Relaxed structures: Pm-3m CsCl(110) on Pnma GeS(001)

3 cells of CsCl(110) on 2 of GeS(001), with [1-11] along [010]; the film is strained by +4.9% and +1.6% in the plane and −2.3% along its normal. The learned potential PET-MAD placed the film on the substrate, for up to three pairs of terminations. DFT then relaxed up to 6 Å on each side of the interface, with the rest of the substrate held and the rest of the film rigid, and the same atoms of each slab alone.

The interface (21 Cl, 21 Cs, 40 Ge and 40 S atoms), relaxed in r2SCAN+rVV10:
122
Lattice="7.2042 0 0 0 10.5188 0 0 0 56" pbc="T T F"
Ge 2.708 0.469 7.127
Ge 6.31 0.469 7.127
S 0.908 1.477 8.397
S 4.51 1.477 8.397
S 2.705 8.924 8.41
S 6.307 8.924 8.41
Ge 0.899 3.919 8.885
Ge 4.501 3.919 8.885
Ge 0.903 9.251 10.006
Ge 4.505 9.251 10.006
S 2.7 3.632 10.463
S 6.302 3.632 10.463
S 0.902 6.888 10.588
S 4.505 6.888 10.588
Ge 2.708 1.262 11.193
Ge 6.31 1.262 11.193
Ge 2.705 6.58 12.181
Ge 6.307 6.58 12.181
S 0.909 1.608 12.78
S 4.511 1.608 12.78
S 2.702 8.924 12.888
S 6.304 8.924 12.888
Ge 0.9 3.96 13.437
Ge 4.503 3.96 13.437
Ge 0.9 9.219 14.483
Ge 4.503 9.219 14.483
S 2.702 3.664 15.032
S 6.304 3.664 15.032
S 0.9 6.854 15.093
S 4.503 6.854 15.093
Ge 2.702 1.299 15.642
Ge 6.304 1.299 15.642
Ge 2.702 6.559 16.688
Ge 6.304 6.559 16.688
S 0.9 1.595 17.237
S 4.503 1.595 17.237
S 2.702 8.924 17.297
S 6.304 8.924 17.297
Ge 0.9 3.96 17.846
Ge 4.503 3.96 17.846
Ge 0.9 9.219 18.893
Ge 4.503 9.219 18.893
S 2.702 3.664 19.441
S 6.304 3.664 19.441
S 0.9 6.854 19.502
S 4.503 6.854 19.502
Ge 2.702 1.299 20.051
Ge 6.304 1.299 20.051
Ge 2.702 6.559 21.097
Ge 6.304 6.559 21.097
S 0.9 1.595 21.646
S 4.503 1.595 21.646
S 2.702 8.924 21.707
S 6.304 8.924 21.707
Ge 0.9 3.96 22.256
Ge 4.503 3.96 22.256
Ge 0.9 9.219 23.302
Ge 4.503 9.219 23.302
S 2.699 3.661 23.856
S 6.305 3.664 23.857
S 0.899 6.87 23.926
S 4.499 6.867 23.969
Ge 2.701 1.312 24.559
Ge 6.3 1.317 24.554
Ge 2.689 6.514 25.533
Ge 6.313 6.517 25.523
S 0.896 1.614 26.164
S 4.502 1.602 26.163
S 2.678 8.931 26.218
S 6.32 8.927 26.211
Ge 4.462 3.957 26.733
Ge 0.931 3.971 26.753
Ge 4.501 9.13 27.814
Ge 0.892 9.199 27.78
S 4.471 6.726 28.066
S 6.292 3.644 28.334
S 2.701 3.64 28.365
S 0.897 6.75 28.351
Ge 6.224 5.744 29.438
Ge 2.739 5.884 29.62
Cs 1.946 1.057 31.195
Cl 2.983 8.189 31.612
Cl 0.925 4.4 31.805
Cl 5.615 0.913 31.853
Cs 6.659 8.219 31.898
Cs 4.558 4.074 32.088
Cs 1.966 6.241 34.568
Cl 5.557 6.219 34.582
Cs 4.255 9.763 34.606
Cl 3.175 2.613 34.702
Cs 6.917 2.559 34.675
Cl 0.751 9.702 34.659
Cs 1.968 0.917 37.462
Cl 5.57 0.917 37.462
Cl 0.767 4.423 37.462
Cs 4.369 4.423 37.462
Cl 3.169 7.929 37.462
Cs 6.771 7.929 37.462
Cl 3.169 2.67 40.29
Cs 6.771 2.67 40.29
Cs 1.968 6.176 40.29
Cl 5.57 6.176 40.29
Cl 0.767 9.683 40.29
Cs 4.369 9.683 40.29
Cs 1.968 0.917 43.119
Cl 5.57 0.917 43.119
Cl 0.767 4.423 43.119
Cs 4.369 4.423 43.119
Cl 3.169 7.929 43.119
Cs 6.771 7.929 43.119
Cl 3.161 2.665 45.965
Cs 6.783 2.679 45.958
Cs 1.98 6.185 45.958
Cl 5.562 6.171 45.965
Cl 0.76 9.677 45.965
Cs 4.381 9.691 45.958
Cs 1.969 0.917 48.776
Cl 5.569 0.915 48.768
Cl 0.767 4.421 48.768
Cs 4.37 4.423 48.776
Cl 3.168 7.927 48.768
Cs 6.771 7.93 48.776

The strained slab of Pm-3m CsCl(110) alone (21 Cl and 21 Cs atoms), relaxed in r2SCAN+rVV10:
42
Lattice="7.2042 0 0 0 10.5188 0 0 0 30.24" pbc="T T F"
Cs 1.944 0.939 6.625
Cl 5.539 0.924 6.636
Cl 0.742 4.432 6.639
Cs 4.35 4.442 6.624
Cl 3.132 7.943 6.633
Cs 6.747 7.951 6.623
Cl 3.153 2.686 9.428
Cs 6.76 2.678 9.439
Cs 1.946 6.189 9.445
Cl 5.543 6.189 9.433
Cl 0.753 9.699 9.43
Cs 4.346 9.691 9.439
Cs 1.946 0.93 12.303
Cl 5.548 0.93 12.303
Cl 0.745 4.436 12.303
Cs 4.347 4.436 12.303
Cl 3.146 7.942 12.303
Cs 6.748 7.942 12.303
Cl 3.146 2.683 15.131
Cs 6.748 2.683 15.131
Cs 1.946 6.189 15.131
Cl 5.548 6.189 15.131
Cl 0.745 9.695 15.131
Cs 4.347 9.695 15.131
Cs 1.946 0.93 17.96
Cl 5.548 0.93 17.96
Cl 0.745 4.436 17.96
Cs 4.347 4.436 17.96
Cl 3.146 7.942 17.96
Cs 6.748 7.942 17.96
Cl 3.139 2.677 20.806
Cs 6.76 2.692 20.799
Cs 1.958 6.198 20.799
Cl 5.54 6.184 20.806
Cl 0.737 9.69 20.806
Cs 4.359 9.704 20.799
Cs 1.946 0.93 23.617
Cl 5.547 0.927 23.609
Cl 0.744 4.434 23.609
Cs 4.348 4.436 23.617
Cl 3.146 7.94 23.609
Cs 6.749 7.942 23.617
